Relaxed structures: P42/mbc PdSe(110) on I-42d CuInSe2(101)

1 cell of PdSe(110) on 3 of CuInSe2(101), with [001] along [11-1]; the film is strained by +1.1% and −3.8% in the plane and +2.2% along its normal. The learned potential PET-MAD placed the film on the substrate, for up to three pairs of terminations. DFT then relaxed up to 6 Å on each side of the interface, with the rest of the substrate held and the rest of the film rigid, and the same atoms of each slab alone.

The interface (30 Cu, 30 In, 72 Pd and 132 Se atoms), relaxed in r2SCAN+rVV10:
264
Lattice="-2.893 6.4874 0 -14.4651 -6.4874 0 0 0 67.2" pbc="T T F"
Se -13.08 -0.687 7.566
Se -7.294 -0.687 7.566
Se -4.401 5.8 7.566
Se -15.65 -3.128 8.734
Se -9.864 -3.128 8.734
Se -6.971 3.359 8.734
In -14.028 1.174 8.942
In -8.242 1.174 8.942
In -2.456 1.174 8.942
In -11.549 -1.331 9.509
In -5.763 -1.331 9.509
In -2.87 5.156 9.509
Se -13.145 -5.708 10.469
Se -10.252 0.78 10.469
Se -4.466 0.78 10.469
Cu -14.609 -3.773 10.791
Cu -8.823 -3.773 10.791
Cu -5.93 2.715 10.791
Se -13.173 -1.92 11.504
Se -7.387 -1.92 11.504
Se -4.494 4.567 11.504
Cu -14.447 0.029 12.133
Cu -8.661 0.029 12.133
Cu -2.875 0.029 12.133
Se -13.031 1.921 12.66
Se -7.245 1.921 12.66
Se -1.458 1.921 12.66
In -11.572 -2.544 13.455
In -5.786 -2.544 13.455
In -2.893 3.944 13.455
Se -15.737 -0.599 14.102
Se -9.951 -0.599 14.102
Se -4.165 -0.599 14.102
In -14.465 -5.142 14.75
In -11.572 1.345 14.75
In -5.786 1.345 14.75
Se -13.019 -3.12 15.553
Se -7.233 -3.12 15.553
Se -4.34 3.368 15.553
Cu -14.465 -1.253 16.044
Cu -8.679 -1.253 16.044
Cu -2.893 -1.253 16.044
Se -13.193 0.691 16.692
Se -7.407 0.691 16.692
Se -1.621 0.691 16.692
Cu -11.572 -3.852 17.339
Cu -8.679 2.635 17.339
Cu -2.893 2.635 17.339
Se -15.912 -1.986 17.83
Se -10.126 -1.986 17.83
Se -7.233 4.502 17.83
In -14.465 -6.451 18.634
In -11.572 0.037 18.634
In -5.786 0.037 18.634
Se -12.844 -4.506 19.281
Se -9.951 1.981 19.281
Se -4.165 1.981 19.281
In -14.465 -2.562 19.929
In -8.679 -2.562 19.929
In -5.786 3.926 19.929
Se -13.019 -0.54 20.732
Se -7.233 -0.54 20.732
Se -1.447 -0.54 20.732
Cu -11.572 -5.16 21.223
Cu -8.679 1.327 21.223
Cu -2.893 1.327 21.223
Se -10.3 -3.216 21.871
Se -7.407 3.271 21.871
Se -1.621 3.271 21.871
Cu -11.572 -1.272 22.518
Cu -5.786 -1.272 22.518
Cu -2.893 5.216 22.518
Se -15.912 0.595 23.009
Se -10.126 0.595 23.009
Se -4.34 0.595 23.009
In -14.465 -3.87 23.813
In -8.679 -3.87 23.813
In -5.786 2.617 23.813
Se -12.844 -1.926 24.46
Se -7.058 -1.926 24.46
Se -4.165 4.561 24.46
In -14.465 0.018 25.108
In -8.679 0.018 25.108
In -2.893 0.018 25.108
Se -10.126 -4.447 25.911
Se -7.233 2.041 25.911
Se -1.447 2.041 25.911
Cu -11.572 -2.58 26.402
Cu -5.786 -2.58 26.402
Cu -2.893 3.907 26.402
Se -16.086 -0.636 27.049
Se -10.3 -0.636 27.049
Se -4.514 -0.636 27.049
Cu -14.532 -5.245 27.704
Cu -5.783 1.322 27.698
Cu -11.517 1.37 27.683
Se -13.062 -3.355 28.057
Se -4.345 3.166 28.22
Se -10.039 3.148 28.314
In -14.326 -1.23 28.889
In -8.618 -1.305 28.959
In -5.871 5.111 29.03
Se -1.433 0.667 29.594
Se -7.219 0.783 29.589
Se -12.621 0.592 29.705
In -11.259 -3.783 29.885
In -3.097 2.522 30.467
In -8.965 2.496 30.726
Se -16.027 -1.818 30.755
Se -9.992 -1.871 31.116
Se -4.535 -1.824 31.124
Cu -5.608 0.35 31.168
Cu -14.431 -6.406 31.35
Se -13.039 -4.492 31.603
Cu -11.494 0.121 31.907
Cu -5.843 3.349 32.059
Cu -14.344 -2.631 32.208
Cu -9.259 -3.778 32.438
Se -4.408 1.712 32.58
Se -10.096 1.765 33.027
Se -12.901 -1.191 33.321
Se -11.309 -4.625 33.379
Se -0.53 0.358 33.629
Se -1.734 3.397 33.689
Pd -11.468 -2.616 34.69
Pd -14.51 -0.128 34.842
Pd -2.424 1.338 34.825
Pd -14.312 -4.001 34.946
Pd -3.114 4.893 34.994
Pd -10.377 1.713 35.731
Se -9.888 -3.794 36.199
Pd -5.981 -2.581 36.229
Se -11.225 -0.713 36.203
Pd -7.729 1.399 36.218
Se -12.997 -5.38 36.435
Se -14.463 -2.046 36.394
Se -1.829 -0.461 36.419
Se -3.354 2.961 36.447
Pd -9.212 -1.665 37.17
Pd -5.51 3.848 37.205
Se -4.557 -1.469 37.934
Se -5.95 1.631 37.93
Pd -11.369 -4.603 38.04
Pd -12.813 -1.343 38.029
Se -7.31 -2.735 38.139
Pd -0.218 0.366 38.067
Se -8.719 0.464 38.114
Pd -1.684 3.676 38.066
Pd -3.872 0.706 38.799
Pd -10.723 1.534 38.777
Se -13.044 -5.351 39.68
Se -14.489 -2.109 39.685
Se -11.431 -0.546 39.844
Se -3.088 2.822 39.846
Se -9.848 -4.113 39.855
Pd -5.814 -2.102 39.942
Se -1.78 -0.099 39.854
Pd -7.261 1.136 39.934
Pd -9.56 -1.836 40.789
Pd -4.962 4.112 40.786
Pd -13.131 -3.453 41.193
Pd -15.851 -0.761 41.189
Pd -12.861 0.563 41.53
Pd -1.66 1.711 41.533
Se -7.428 -2.625 41.703
Se -4.2 -1.585 41.701
Se -8.736 0.29 41.698
Se -5.781 1.987 41.69
Se -14.52 -6.197 42.799
Se -11.569 -4.499 42.804
Se -16.107 -2.626 42.793
Se -12.878 -1.585 42.796
Pd -4.183 0.564 42.967
Pd -10.339 1.713 42.965
Pd -7.17 -0.76 43.309
Pd -7.349 3.034 43.304
Pd -10.747 -2.375 43.713
Pd -3.771 4.651 43.709
Pd -13.049 -5.345 44.563
Pd -14.493 -2.112 44.555
Se -10.457 -0.098 44.642
Se -4.063 2.378 44.642
Se -8.872 -3.664 44.653
Se -2.752 -0.545 44.651
Se -5.81 -2.104 44.812
Se -7.259 1.139 44.817
Pd -12.511 0.728 45.689
Pd -2.009 1.547 45.691
Se -13.087 -1.482 46.45
Se -14.451 -5.973 46.463
Se -11.64 -4.726 46.459
Pd -7.464 -2.82 46.455
Se -15.898 -2.73 46.452
Pd -4.163 -1.387 46.454
Pd -8.909 0.416 46.456
Pd -5.612 1.859 46.456
Pd -11.068 -2.515 47.225
Pd -3.456 4.791 47.222
Se -5.811 -2.107 48.095
Se -7.256 1.135 48.1
Se -9.013 -3.343 48.269
Pd -14.494 -2.107 48.349
Se -2.616 -0.869 48.27
Se -10.32 -0.422 48.261
Se -4.198 2.697 48.259
Pd -13.047 -5.346 48.357
Pd -12.195 0.868 49.201
Pd -2.327 1.408 49.204
Pd -5.898 -0.209 49.608
Pd -8.618 2.482 49.604
Pd -8.892 -1.532 49.948
Pd -5.628 3.806 49.945
Se -14.661 -5.869 50.118
Se -11.432 -4.828 50.116
Se -15.968 -2.954 50.113
Se -13.014 -1.257 50.105
Se -7.287 -2.953 51.214
Se -4.336 -1.255 51.219
Se -8.874 0.617 51.208
Se -5.645 1.658 51.211
Pd -11.416 -2.68 51.382
Pd -3.107 4.957 51.38
Pd -14.402 -4.004 51.724
Pd -14.581 -0.209 51.719
Pd -3.515 0.868 52.128
Pd -11.004 1.408 52.124
Pd -5.817 -2.101 52.978
Pd -7.261 1.132 52.97
Se -9.985 -3.789 53.066
Se -11.295 -0.866 53.057
Se -1.639 -0.42 53.068
Se -3.225 3.146 53.057
Se -13.042 -5.348 53.227
Se -14.492 -2.105 53.232
Pd -5.452 3.898 53.696
Pd -9.231 -1.693 53.927
Se -7.317 -2.816 54.802
Se -8.811 0.496 54.774
Pd -11.351 -4.622 54.869
Pd -12.828 -1.317 54.867
Pd -0.259 0.398 54.864
Pd -1.703 3.629 54.863
Se -4.36 -1.478 55.042
Se -5.838 1.822 55.045
Pd -3.786 0.76 55.779
Pd -10.749 1.53 55.774
Se -13.041 -5.345 56.411
Se -14.493 -2.099 56.408
Pd -5.337 3.954 56.382
Pd -6.237 -1.763 56.576
Pd -7.357 0.667 56.581
Pd -9.069 -1.594 56.675
Se -9.867 -4.075 56.814
Se -11.442 -0.557 56.807
Se -1.747 -0.124 56.778
Se -3.08 2.866 56.776
Pd -13.146 -3.44 57.924
Pd -15.844 -0.758 57.924
Pd -13.255 0.411 58.349
Pd -1.281 1.88 58.349
Se -14.121 -5.936 59.655
Se -11.992 -4.753 59.664
Se -15.653 -2.509 59.654
Se -13.354 -1.697 59.656

The strained slab of P42/mbc PdSe(110) alone (72 Pd and 72 Se atoms), relaxed in r2SCAN+rVV10:
144
Lattice="-2.893 6.4874 0 -14.4651 -6.4874 0 0 0 40.32" pbc="T T F"
Se -14.159 -5.751 6.924
Se -15.532 -2.658 6.918
Se -11.64 -4.866 7.058
Se -13.213 -1.371 7.052
Pd -2.732 5.121 8.201
Pd -12.377 0.799 8.289
Pd -11.737 -2.808 8.425
Pd -14.403 -4.005 8.63
Pd -14.714 -0.249 8.667
Se -1.567 -0.287 9.768
Se -3.077 3.106 9.763
Se -9.994 -3.788 9.871
Se -11.308 -0.853 9.867
Se -13.079 -5.32 10.21
Se -14.5 -2.137 10.208
Pd -3.862 0.723 10.173
Pd -9.139 -1.641 10.64
Pd -5.09 4.062 10.667
Pd -6.445 -0.44 11.257
Pd -7.946 2.794 11.256
Se -4.209 -1.381 11.631
Se -5.663 1.862 11.617
Se -7.241 -2.77 11.729
Se -8.71 0.54 11.707
Pd -11.42 -4.509 11.778
Pd -12.789 -1.442 11.777
Pd -0.27 0.421 11.769
Pd -1.692 3.612 11.768
Pd -10.698 1.549 12.706
Pd -3.966 0.682 13.003
Se -13.046 -5.343 13.421
Se -14.491 -2.101 13.426
Se -9.85 -4.105 13.596
Se -11.433 -0.538 13.585
Se -1.783 -0.091 13.595
Se -3.09 2.83 13.587
Pd -5.816 -2.094 13.683
Pd -7.264 1.144 13.675
Pd -9.562 -1.828 14.53
Pd -4.965 4.12 14.527
Pd -13.133 -3.445 14.934
Pd -15.853 -0.754 14.93
Pd -12.863 0.571 15.271
Pd -1.662 1.719 15.274
Se -7.43 -2.617 15.444
Se -4.202 -1.577 15.442
Se -8.738 0.298 15.439
Se -5.784 1.995 15.431
Se -14.522 -6.189 16.54
Se -11.571 -4.491 16.545
Se -16.109 -2.619 16.534
Se -12.88 -1.578 16.537
Pd -4.185 0.571 16.708
Pd -10.341 1.721 16.706
Pd -7.172 -0.752 17.05
Pd -7.351 3.042 17.045
Pd -3.774 4.659 17.45
Pd -10.749 -2.368 17.454
Pd -13.052 -5.337 18.304
Pd -14.496 -2.104 18.296
Se -8.874 -3.656 18.393
Se -2.754 -0.537 18.392
Se -10.459 -0.09 18.383
Se -4.065 2.386 18.383
Se -5.812 -2.096 18.553
Se -7.261 1.147 18.558
Pd -12.514 0.736 19.43
Pd -2.012 1.555 19.431
Se -14.454 -5.965 20.204
Se -11.642 -4.718 20.201
Pd -7.466 -2.812 20.196
Se -15.901 -2.722 20.192
Se -13.089 -1.474 20.191
Pd -4.165 -1.379 20.195
Pd -8.911 0.424 20.197
Pd -5.614 1.867 20.197
Pd -11.07 -2.507 20.966
Pd -3.458 4.798 20.963
Se -5.813 -2.099 21.836
Se -7.259 1.143 21.841
Se -9.015 -3.335 22.01
Se -2.618 -0.861 22.011
Se -10.323 -0.414 22.002
Se -4.2 2.705 22
Pd -13.049 -5.338 22.098
Pd -14.496 -2.1 22.09
Pd -12.197 0.876 22.942
Pd -2.33 1.416 22.945
Pd -5.9 -0.201 23.349
Pd -8.62 2.49 23.345
Pd -8.895 -1.525 23.689
Pd -5.631 3.814 23.686
Se -13.016 -1.249 23.846
Se -14.663 -5.861 23.859
Se -11.435 -4.82 23.857
Se -15.971 -2.946 23.854
Se -8.877 0.625 24.949
Se -7.289 -2.945 24.955
Se -4.338 -1.247 24.96
Se -5.648 1.666 24.952
Pd -11.418 -2.672 25.123
Pd -3.109 4.965 25.121
Pd -14.405 -3.996 25.465
Pd -14.584 -0.201 25.46
Pd -3.517 0.876 25.869
Pd -11.006 1.415 25.865
Pd -5.819 -2.094 26.719
Pd -7.263 1.14 26.711
Se -9.987 -3.781 26.807
Se -11.297 -0.858 26.798
Se -1.641 -0.413 26.808
Se -3.227 3.154 26.798
Se -13.045 -5.34 26.968
Se -14.494 -2.097 26.973
Pd -5.454 3.906 27.437
Pd -9.233 -1.685 27.668
Se -7.319 -2.808 28.543
Se -8.814 0.504 28.515
Pd -11.353 -4.614 28.61
Pd -12.831 -1.31 28.608
Pd -0.261 0.406 28.606
Pd -1.706 3.637 28.604
Se -4.362 -1.47 28.783
Se -5.84 1.83 28.786
Pd -3.788 0.767 29.52
Pd -10.751 1.538 29.515
Se -14.495 -2.091 30.15
Pd -5.339 3.961 30.123
Se -13.043 -5.337 30.152
Pd -6.239 -1.755 30.317
Pd -7.359 0.675 30.322
Pd -9.071 -1.586 30.416
Se -11.444 -0.549 30.549
Se -1.749 -0.116 30.519
Se -3.083 2.873 30.517
Se -9.87 -4.067 30.555
Pd -13.148 -3.432 31.665
Pd -15.846 -0.75 31.665
Pd -13.257 0.419 32.09
Pd -1.284 1.888 32.09
Se -14.123 -5.928 33.396
Se -11.994 -4.745 33.405
Se -15.655 -2.501 33.395
Se -13.357 -1.689 33.397

The interface (30 Cu, 30 In, 72 Pd and 132 Se atoms), relaxed in r2SCAN+rVV10:
264
Lattice="-2.893 6.4874 0 -14.4651 -6.4874 0 0 0 67.2" pbc="T T F"
Se -12.857 -4.429 7.475
Se -9.964 2.059 7.475
Se -4.178 2.059 7.475
Cu -14.464 -5.808 8.249
Cu -11.571 0.68 8.249
Cu -5.785 0.68 8.249
Cu -14.17 -3.112 8.844
Cu -8.384 -3.112 8.844
Cu -5.491 3.376 8.844
Se -13.161 -0.758 9.023
Se -7.375 -0.758 9.023
Se -4.482 5.729 9.023
In -11.69 -5.101 9.667
In -8.797 1.387 9.667
In -3.011 1.387 9.667
Se -15.82 -3.203 10.482
Se -10.034 -3.203 10.482
Se -7.141 3.284 10.482
In -11.594 -1.179 11.071
In -5.808 -1.179 11.071
In -2.915 5.309 11.071
Se -13.01 -5.686 11.873
Se -10.117 0.802 11.873
Se -4.331 0.802 11.873
Cu -14.465 -3.834 12.365
Cu -8.679 -3.834 12.365
Cu -5.786 2.654 12.365
Se -13.193 -1.889 13.012
Se -7.407 -1.889 13.012
Se -4.514 4.598 13.012
Cu -14.465 0.055 13.66
Cu -8.679 0.055 13.66
Cu -2.893 0.055 13.66
Se -13.019 1.922 14.151
Se -7.233 1.922 14.151
Se -1.447 1.921 14.151
In -11.572 -2.544 14.954
In -5.786 -2.544 14.954
In -2.893 3.944 14.954
Se -15.737 -0.599 15.602
Se -9.951 -0.599 15.602
Se -4.165 -0.599 15.602
In -14.465 -5.142 16.249
In -11.572 1.345 16.249
In -5.786 1.345 16.249
Se -13.019 -3.12 17.053
Se -7.233 -3.12 17.053
Se -4.34 3.368 17.053
Cu -14.465 -1.253 17.544
Cu -8.679 -1.253 17.544
Cu -2.893 -1.253 17.544
Se -13.193 0.691 18.191
Se -7.407 0.691 18.191
Se -1.621 0.691 18.191
Cu -11.572 -3.852 18.839
Cu -8.679 2.635 18.839
Cu -2.893 2.635 18.839
Se -15.912 -1.986 19.329
Se -10.126 -1.986 19.329
Se -7.233 4.502 19.329
In -14.465 -6.451 20.133
In -11.572 0.037 20.133
In -5.786 0.037 20.133
Se -12.844 -4.506 20.781
Se -9.951 1.981 20.781
Se -4.165 1.981 20.781
In -14.465 -2.562 21.428
In -8.679 -2.562 21.428
In -5.786 3.926 21.428
Se -13.019 -0.54 22.232
Se -7.233 -0.54 22.232
Se -1.447 -0.54 22.232
Cu -11.572 -5.16 22.723
Cu -8.679 1.327 22.723
Cu -2.893 1.327 22.723
Se -10.3 -3.216 23.37
Se -7.407 3.271 23.37
Se -1.621 3.271 23.37
Cu -11.572 -1.272 24.017
Cu -5.786 -1.272 24.017
Cu -2.893 5.216 24.017
Se -15.912 0.595 24.508
Se -10.126 0.595 24.508
Se -4.34 0.595 24.508
In -14.465 -3.87 25.312
In -8.679 -3.87 25.312
In -5.786 2.617 25.312
Se -12.844 -1.926 25.959
Se -7.058 -1.926 25.959
Se -4.165 4.561 25.959
In -14.465 0.018 26.607
In -8.679 0.018 26.607
In -2.893 0.018 26.607
Se -10.114 -4.43 27.404
Se -7.221 2.018 27.392
Se -1.496 2.063 27.414
Cu -11.582 -2.582 27.899
Cu -5.721 -2.542 27.884
Cu -2.953 3.938 27.969
Se -16.134 -0.598 28.544
Se -10.249 -0.643 28.499
Se -4.416 -0.683 28.671
Cu -11.411 1.404 29.09
Cu -5.884 1.15 29.194
Cu -14.688 -5.259 29.321
Se -13.232 -3.28 29.536
Se -4.551 3.16 29.596
Se -9.894 3.138 29.768
In -8.259 -1.123 30.192
In -14.574 -1.241 30.585
Se -12.793 0.64 30.892
In -5.886 5.104 30.886
In -2.572 2.596 31.087
In -11.46 -3.889 31.28
Se -6.876 0.71 31.311
Se -1.219 0.481 31.381
Se -10.192 -1.68 31.843
In -8.611 2.573 32.101
Se -16.161 -2.002 32.505
Se -7.178 4.478 33.188
Se -8.487 -2.175 33.474
Se -10.303 1.138 33.453
Se -12.269 -3.619 33.738
Se -13.456 -0.579 33.72
Pd -14.228 -2.606 34.848
Pd -8.707 -0.155 34.804
Pd -11.822 2.371 34.928
Pd -11.608 -1.474 35.031
Pd -14.853 0.883 35.051
Pd -7.618 4.187 35.807
Se -7.138 -1.322 36.301
Pd -3.221 -0.12 36.316
Se -8.503 1.758 36.293
Pd -4.985 3.841 36.288
Se -13.578 -4.449 36.474
Se -10.291 -2.859 36.517
Se -15.085 -1.027 36.511
Se -11.762 0.459 36.487
Pd -17.238 -0.138 37.293
Pd -6.475 0.819 37.252
Se -1.827 1.014 38.022
Se -3.229 4.127 38.011
Pd -11.977 -3.619 38.144
Pd -8.645 -2.116 38.126
Pd -10.092 1.137 38.113
Pd -13.422 -0.336 38.15
Se -4.573 -0.25 38.214
Se -5.987 2.946 38.197
Pd -7.995 4.019 38.845
Pd -15.62 -3.297 38.879
Se -10.321 -2.868 39.763
Se -11.766 0.375 39.767
Se -13.523 -4.104 39.937
Se -7.125 -1.629 39.937
Se -14.83 -1.182 39.928
Se -8.708 1.937 39.926
Pd -3.091 0.381 40.024
Pd -4.538 3.619 40.016
Pd -16.705 0.108 40.868
Pd -6.837 0.648 40.871
Pd -10.408 -0.97 41.275
Pd -13.128 1.722 41.271
Pd -13.402 -2.293 41.615
Pd -10.138 3.046 41.612
Se -4.705 -0.142 41.785
Se -1.477 0.898 41.783
Se -6.013 2.773 41.78
Se -3.059 4.47 41.773
Se -11.797 -3.714 42.882
Se -8.846 -2.016 42.887
Se -13.384 -0.143 42.875
Se -10.155 0.898 42.878
Pd -1.46 3.047 43.049
Pd -7.616 4.196 43.047
Pd -4.447 1.723 43.391
Pd -4.626 5.517 43.386
Pd -8.024 0.108 43.796
Pd -15.514 0.647 43.791
Pd -10.326 -2.862 44.645
Pd -11.771 0.371 44.637
Se -14.494 -4.549 44.734
Se -15.805 -1.626 44.724
Se -6.149 -1.181 44.735
Se -7.734 2.385 44.724
Se -3.087 0.379 44.894
Se -4.536 3.622 44.899
Pd -13.752 -2.457 45.773
Pd -9.789 3.211 45.771
Se -11.729 -3.489 46.545
Se -8.917 -2.243 46.542
Pd -4.741 -0.337 46.538
Se -13.176 -0.247 46.534
Se -10.364 1.001 46.532
Pd -1.44 1.097 46.536
Pd -6.186 2.899 46.538
Pd -2.889 4.342 46.538
Pd -8.345 -0.032 47.307
Pd -15.198 0.786 47.305
Se -3.088 0.376 48.178
Se -4.534 3.618 48.182
Se -15.94 -1.307 48.341
Se -7.598 2.061 48.343
Se -14.358 -4.873 48.352
Pd -10.324 -2.863 48.439
Se -6.29 -0.86 48.352
Pd -11.771 0.376 48.431
Pd -14.07 -2.596 49.286
Pd -9.472 3.352 49.283
Pd -3.175 2.274 49.69
Pd -5.895 4.965 49.686
Pd -6.17 0.951 50.03
Pd -2.905 6.29 50.028
Se -11.938 -3.386 50.2
Se -8.71 -2.345 50.198
Se -13.246 -0.471 50.195
Se -10.291 1.226 50.188
Se -4.564 -0.47 51.297
Se -1.613 1.228 51.302
Se -6.152 3.1 51.29
Se -2.923 4.141 51.294
Pd -8.693 -0.197 51.464
Pd -14.849 0.952 51.462
Pd -11.68 -1.52 51.806
Pd -11.859 2.274 51.801
Pd -15.257 -3.136 52.211
Pd -8.281 3.891 52.206
Se -13.381 -4.425 53.15
Se -7.262 -1.306 53.149
Se -14.967 -0.859 53.139
Pd -3.094 0.382 53.06
Se -8.572 1.617 53.139
Pd -4.538 3.615 53.052
Se -10.32 -2.865 53.309
Se -11.769 0.378 53.314
Pd -17.194 -0.106 53.778
Pd -6.508 0.79 54.009
Pd -12.001 -3.607 54.947
Pd -13.445 -0.376 54.945
Se -4.594 -0.333 54.884
Pd -10.106 1.166 54.949
Se -6.089 2.979 54.856
Pd -8.628 -2.139 54.951
Se -1.637 1.006 55.124
Se -3.115 4.305 55.127
Pd -15.528 -3.245 55.861
Pd -8.026 4.013 55.856
Se -10.318 -2.862 56.494
Pd -17.079 -0.051 56.464
Se -11.77 0.385 56.491
Pd -3.514 0.72 56.658
Pd -4.634 3.15 56.663
Pd -6.346 0.889 56.758
Se -13.489 -4.128 56.86
Se -7.144 -1.592 56.897
Se -14.823 -1.139 56.859
Se -8.719 1.926 56.89
Pd -10.423 -0.957 58.006
Pd -13.121 1.725 58.006
Pd -13.024 -2.124 58.431
Pd -10.532 2.894 58.431
Se -11.398 -3.453 59.738
Se -9.269 -2.27 59.746
Se -12.93 -0.026 59.737
Se -10.632 0.786 59.738
